Relaxed structures from a DFT study of the Sc vacancy on Al-terminated L12 Al3Sc(110)

They can include metastable forms and reference structures, such as a clean host or a free molecule. Learned potentials proposed many of the starting structures, and made any amorphous part.

A slab (Al66Sc17), relaxed in r2SCAN with the first 36 atoms held:
83
Lattice="12.2599 0 0 0 11.5588 0 0 0 24" pbc="T T F"
Al 2.043 1.445 6.5
Al 6.13 1.445 6.5
Al 10.217 1.445 6.5
Al 2.043 4.335 6.5
Al 6.13 4.335 6.5
Al 10.217 4.335 6.5
Al 2.043 7.224 6.5
Al 6.13 7.224 6.5
Al 10.217 7.224 6.5
Al 2.043 10.114 6.5
Al 6.13 10.114 6.5
Al 10.217 10.114 6.5
Sc 0 0 7.945
Sc 4.087 0 7.945
Sc 8.173 0 7.945
Al 0 2.89 7.945
Al 4.087 2.89 7.945
Al 8.173 2.89 7.945
Sc 0 5.779 7.945
Sc 4.087 5.779 7.945
Sc 8.173 5.779 7.945
Al 0 8.669 7.945
Al 4.087 8.669 7.945
Al 8.173 8.669 7.945
Al 2.043 1.445 9.39
Al 6.13 1.445 9.39
Al 10.217 1.445 9.39
Al 2.043 4.335 9.39
Al 6.13 4.335 9.39
Al 10.217 4.335 9.39
Al 2.043 7.224 9.39
Al 6.13 7.224 9.39
Al 10.217 7.224 9.39
Al 2.043 10.114 9.39
Al 6.13 10.114 9.39
Al 10.217 10.114 9.39
Sc 0.009 2.905 10.849
Al 4.096 5.779 10.838
Al 12.258 5.782 10.832
Sc 0.008 8.659 10.835
Al 0 0.003 10.902
Al 4.071 0 10.878
Al 8.174 0.002 10.861
Sc 4.082 2.885 10.912
Sc 8.168 2.887 10.895
Al 8.182 5.779 10.862
Sc 4.089 8.675 10.887
Sc 8.169 8.674 10.903
Al 10.284 1.422 12.332
Al 6.114 1.452 12.35
Al 2.039 4.344 12.272
Al 10.233 4.278 12.317
Al 6.147 7.23 12.345
Al 2.034 7.259 12.312
Al 10.242 7.265 12.308
Al 10.298 10.145 12.329
Al 1.974 1.447 12.372
Al 6.144 4.3 12.375
Al 1.954 10.121 12.411
Al 6.112 10.099 12.354
Sc 8.183 0.002 13.722
Sc 4.055 5.783 13.68
Sc 8.276 5.784 13.744
Sc 12.245 5.764 13.67
Sc 4.002 11.553 13.79
Al 0.072 2.831 13.865
Al 4.106 8.638 13.925
Al 0.071 8.729 13.87
Al 4.06 2.91 14.03
Al 8.177 2.874 14.013
Al 8.196 8.692 14.053
Al 0.727 0.212 14.565
Al 2.012 4.359 15.043
Al 10.416 10.221 15.041
Al 10.41 1.363 15.056
Al 6.094 1.501 15.125
Al 10.299 4.171 15.118
Al 6.155 4.346 15.118
Al 1.982 7.231 15.138
Al 6.134 7.226 15.115
Al 10.345 7.373 15.11
Al 6.109 10.07 15.135
Al 2.197 9.835 15.368

A slab (Al66Sc17), relaxed in r2SCAN with the first 36 atoms held:
83
Lattice="12.2599 0 0 0 11.5588 0 0 0 24" pbc="T T F"
Al 2.043 1.445 6.5
Al 6.13 1.445 6.5
Al 10.217 1.445 6.5
Al 2.043 4.335 6.5
Al 6.13 4.335 6.5
Al 10.217 4.335 6.5
Al 2.043 7.224 6.5
Al 6.13 7.224 6.5
Al 10.217 7.224 6.5
Al 2.043 10.114 6.5
Al 6.13 10.114 6.5
Al 10.217 10.114 6.5
Sc 0 0 7.945
Sc 4.087 0 7.945
Sc 8.173 0 7.945
Al 0 2.89 7.945
Al 4.087 2.89 7.945
Al 8.173 2.89 7.945
Sc 0 5.779 7.945
Sc 4.087 5.779 7.945
Sc 8.173 5.779 7.945
Al 0 8.669 7.945
Al 4.087 8.669 7.945
Al 8.173 8.669 7.945
Al 2.043 1.445 9.39
Al 6.13 1.445 9.39
Al 10.217 1.445 9.39
Al 2.043 4.335 9.39
Al 6.13 4.335 9.39
Al 10.217 4.335 9.39
Al 2.043 7.224 9.39
Al 6.13 7.224 9.39
Al 10.217 7.224 9.39
Al 2.043 10.114 9.39
Al 6.13 10.114 9.39
Al 10.217 10.114 9.39
Sc 4.092 2.904 10.845
Sc 12.255 2.904 10.845
Al 0.001 5.782 10.846
Al 4.085 5.782 10.846
Al 8.173 11.553 10.849
Al 0.011 0.008 10.86
Al 4.076 0.008 10.86
Sc 8.173 2.889 10.894
Al 8.173 5.772 10.865
Sc 0.016 8.67 10.895
Sc 4.071 8.67 10.895
Sc 8.173 8.651 10.884
Al 6.111 1.462 12.338
Al 10.236 1.462 12.338
Al 2.043 4.307 12.273
Al 6.12 4.299 12.338
Al 10.226 4.298 12.339
Al 2.043 7.206 12.28
Al 6.142 10.065 12.334
Al 10.205 10.065 12.335
Al 2.043 1.426 12.363
Al 6.118 7.234 12.352
Al 10.229 7.235 12.352
Al 2.043 10.148 12.546
Al 4.209 11.46 13.61
Al 12.137 11.46 13.611
Sc 0.037 5.744 13.7
Sc 4.049 5.744 13.7
Sc 8.173 11.543 13.73
Sc 8.174 5.746 13.755
Al 0.059 2.763 13.895
Al 4.027 2.764 13.895
Al 8.173 2.854 14.005
Al 0.039 8.678 13.96
Al 4.047 8.678 13.961
Al 8.174 8.662 13.985
Al 2.043 7.206 15.046
Sc 2.044 0.852 15.134
Al 6.012 1.381 15.131
Al 10.334 1.381 15.131
Al 2.043 4.099 15.068
Al 6.058 4.205 15.115
Al 10.289 4.204 15.115
Al 6.096 7.275 15.131
Al 10.251 7.276 15.132
Al 6.072 10.091 15.126
Al 10.274 10.091 15.127

A slab (Al66Sc17), relaxed in r2SCAN with the first 36 atoms held:
83
Lattice="12.2599 0 0 0 11.5588 0 0 0 24" pbc="T T F"
Al 2.043 1.445 6.5
Al 6.13 1.445 6.5
Al 10.217 1.445 6.5
Al 2.043 4.335 6.5
Al 6.13 4.335 6.5
Al 10.217 4.335 6.5
Al 2.043 7.224 6.5
Al 6.13 7.224 6.5
Al 10.217 7.224 6.5
Al 2.043 10.114 6.5
Al 6.13 10.114 6.5
Al 10.217 10.114 6.5
Sc 0 0 7.945
Sc 4.087 0 7.945
Sc 8.173 0 7.945
Al 0 2.89 7.945
Al 4.087 2.89 7.945
Al 8.173 2.89 7.945
Sc 0 5.779 7.945
Sc 4.087 5.779 7.945
Sc 8.173 5.779 7.945
Al 0 8.669 7.945
Al 4.087 8.669 7.945
Al 8.173 8.669 7.945
Al 2.043 1.445 9.39
Al 6.13 1.445 9.39
Al 10.217 1.445 9.39
Al 2.043 4.335 9.39
Al 6.13 4.335 9.39
Al 10.217 4.335 9.39
Al 2.043 7.224 9.39
Al 6.13 7.224 9.39
Al 10.217 7.224 9.39
Al 2.043 10.114 9.39
Al 6.13 10.114 9.39
Al 10.217 10.114 9.39
Sc 0 2.902 10.845
Al 0 5.779 10.842
Sc 0 8.656 10.845
Al 0 0 10.902
Al 4.082 0 10.857
Al 8.178 0 10.856
Sc 4.09 2.888 10.903
Sc 8.17 2.888 10.903
Al 4.089 5.78 10.863
Al 8.171 5.779 10.863
Sc 4.09 8.671 10.904
Sc 8.169 8.671 10.903
Al 1.969 1.419 12.348
Al 10.291 1.419 12.347
Al 2.031 4.299 12.32
Al 10.229 4.299 12.32
Al 2.031 7.26 12.321
Al 10.229 7.26 12.321
Al 1.969 10.139 12.349
Al 10.291 10.139 12.348
Al 6.13 1.47 12.351
Al 6.13 4.322 12.366
Al 6.13 7.238 12.367
Al 6.13 10.089 12.351
Sc 4.064 0.001 13.723
Sc 8.196 0 13.722
Sc 0 5.779 13.691
Sc 4.021 5.779 13.737
Sc 8.239 5.779 13.736
Al 0 2.836 13.88
Al 0.001 8.722 13.88
Al 4.06 2.877 14.054
Al 8.2 2.877 14.052
Al 4.06 8.683 14.054
Al 8.2 8.682 14.053
Al 1.906 1.385 15.083
Al 10.353 1.385 15.083
Al 6.131 1.483 15.137
Al 1.949 4.235 15.132
Al 10.309 4.234 15.132
Al 6.13 4.329 15.13
Al 6.13 7.229 15.131
Al 1.95 7.323 15.132
Al 10.309 7.324 15.132
Al 6.13 10.078 15.136
Al 1.906 10.174 15.084
Al 10.354 10.175 15.083
